Relaxed structures: R-3c Cr2O3(01-12) on R-3m B6O(01-12)

1 cell of Cr2O3(01-12) on 1 of B6O(01-12), with [2-1-10] along [01-1-1]; the film is strained by +3.8% and +0.2% in the plane and −3.1% along its normal. The learned potential PET-MAD placed the film on the substrate, for up to three pairs of terminations. DFT then relaxed up to 6 Å on each side of the interface, with the rest of the substrate held and the rest of the film rigid, and the same atoms of each slab alone.

The interface (60 B, 20 Cr and 40 O atoms), relaxed in r2SCAN+rVV10:
120
Lattice="5.1304 0 0 0 5.3727 0 0 0 50.4" pbc="T T F"
B 0.871 2.69 7.536
B 2.248 1.88 7.798
B 2.247 3.498 7.803
O 0.12 0.002 8.109
B 0.741 1.202 8.462
B 0.742 4.173 8.462
B 3.31 2.689 8.898
B 4.955 2.688 8.929
B 2.32 1.252 9.398
B 2.316 4.124 9.402
O 2.938 0 9.853
B 0.782 1.81 10.164
B 0.781 3.564 10.166
B 2.293 2.687 10.414
B 3.664 0 11.146
B 0.052 0.896 11.376
B 0.05 4.478 11.377
O 2.999 2.687 11.729
B 3.636 1.412 12.169
B 3.636 3.961 12.169
B 0.977 0 12.606
B 2.665 0 12.639
B 0.006 1.412 13.077
B 0.006 3.961 13.077
O 0.632 2.686 13.526
B 3.597 0.89 13.867
B 3.597 4.483 13.867
B 5.115 0 14.117
B 1.341 2.686 14.835
B 2.858 1.796 15.085
B 2.858 3.576 15.085
O 0.693 0 15.426
B 1.319 1.275 15.875
B 1.319 4.098 15.875
B 0.348 2.686 16.345
B 3.791 2.686 16.313
B 2.819 1.275 16.783
B 2.819 4.098 16.783
O 3.445 0 17.232
B 1.28 1.796 17.573
B 1.28 3.576 17.573
B 2.797 2.686 17.823
B 4.154 0 18.541
B 0.541 0.89 18.791
B 0.541 4.483 18.791
O 3.507 2.686 19.132
B 4.132 1.412 19.581
B 4.132 3.961 19.581
B 1.473 0 20.019
B 3.161 0 20.051
B 0.502 1.412 20.489
B 0.502 3.961 20.489
O 1.125 2.689 20.942
B 4.094 0.89 21.269
B 4.088 4.484 21.282
B 0.48 5.371 21.529
B 1.838 2.687 22.25
B 3.354 1.789 22.478
B 3.348 3.571 22.502
O 1.186 5.372 22.838
B 1.82 1.27 23.281
B 1.809 4.109 23.309
B 4.292 2.672 23.688
B 0.848 2.685 23.758
B 3.346 1.215 24.171
B 3.336 4.127 24.22
O 3.931 5.35 24.696
B 1.85 1.821 24.928
B 1.729 3.586 25.027
B 3.391 2.605 25.195
O 0.994 4.393 26.082
O 4.286 2.421 26.33
Cr 4.241 4.316 26.677
Cr 1.325 1.09 26.768
O 2.87 0.08 27.44
O 2.091 2.576 27.692
Cr 3.767 1.734 28.141
Cr 1.342 4.235 28.127
O 0.353 0.66 28.503
O 4.636 3.511 28.482
O 3.026 1.654 29.947
O 2.056 4.353 29.919
Cr 1.224 0.799 30.278
Cr 3.829 3.507 30.303
O 0.228 2.358 30.979
O 4.843 5.033 31.012
Cr 3.797 1.169 31.701
Cr 1.275 3.855 31.701
O 2.021 0.522 32.097
O 3.051 3.207 32.097
O 4.586 1.354 33.462
O 0.487 4.042 33.461
Cr 1.231 0.707 33.857
Cr 3.842 3.393 33.857
O 2.298 2.078 34.536
O 2.774 4.763 34.536
Cr 3.84 0.763 35.214
Cr 1.231 3.451 35.214
O 0.486 0.116 35.61
O 4.586 2.803 35.61
O 3.052 0.95 36.974
O 2.021 3.635 36.975
Cr 1.276 0.302 37.37
Cr 3.796 2.988 37.37
O 0.209 1.672 38.049
O 4.864 4.359 38.049
Cr 3.837 0.478 38.768
Cr 1.234 3.165 38.766
O 3.015 2.438 39.164
O 2.058 5.125 39.165
O 4.641 0.629 40.477
O 0.433 3.315 40.477
Cr 3.748 2.584 40.937
Cr 1.324 5.27 40.937
O 2.216 1.437 41.721
O 2.859 4.123 41.722
Cr 4.047 0.149 42.248
Cr 1.026 2.835 42.247
O 4.556 1.946 42.681
O 0.517 4.633 42.679

The strained slab of R-3c Cr2O3(01-12) alone (20 Cr and 30 O atoms), relaxed in r2SCAN+rVV10:
50
Lattice="5.1304 0 0 0 5.3727 0 0 0 30.24" pbc="T T F"
O 0.427 2.363 6.968
O 1.33 5.05 6.968
Cr 2.033 1.444 7.407
Cr 4.855 4.131 7.407
O 3.704 0.328 7.937
O 3.183 3.014 7.937
Cr 4.699 1.878 8.663
Cr 2.189 4.564 8.663
O 1.343 1.013 9.131
O 0.415 3.7 9.131
O 3.915 1.902 10.499
O 2.973 4.588 10.499
Cr 2.166 1.048 10.901
Cr 4.722 3.734 10.901
O 1.137 2.589 11.592
O 0.621 5.276 11.592
Cr 4.705 1.406 12.291
Cr 2.183 4.091 12.29
O 2.929 0.758 12.687
O 3.96 3.444 12.687
O 0.364 1.591 14.052
O 1.395 4.278 14.051
Cr 2.139 0.943 14.447
Cr 4.75 3.629 14.446
O 3.206 2.314 15.125
O 3.682 5 15.126
Cr 4.748 1 15.804
Cr 2.139 3.687 15.804
O 1.394 0.352 16.2
O 0.364 3.039 16.2
O 3.96 1.186 17.564
O 2.929 3.872 17.565
Cr 2.184 0.538 17.959
Cr 4.704 3.224 17.96
O 1.117 1.908 18.639
O 0.641 4.596 18.638
Cr 4.745 0.715 19.357
Cr 2.142 3.401 19.356
O 3.923 2.674 19.754
O 2.966 5.361 19.755
O 0.418 0.865 21.067
O 1.341 3.551 21.067
Cr 2.232 0.134 21.527
Cr 4.656 2.82 21.527
O 3.124 1.673 22.311
O 3.767 4.359 22.312
Cr 4.955 0.385 22.838
Cr 1.934 3.071 22.837
O 0.334 2.182 23.271
O 1.425 4.87 23.269
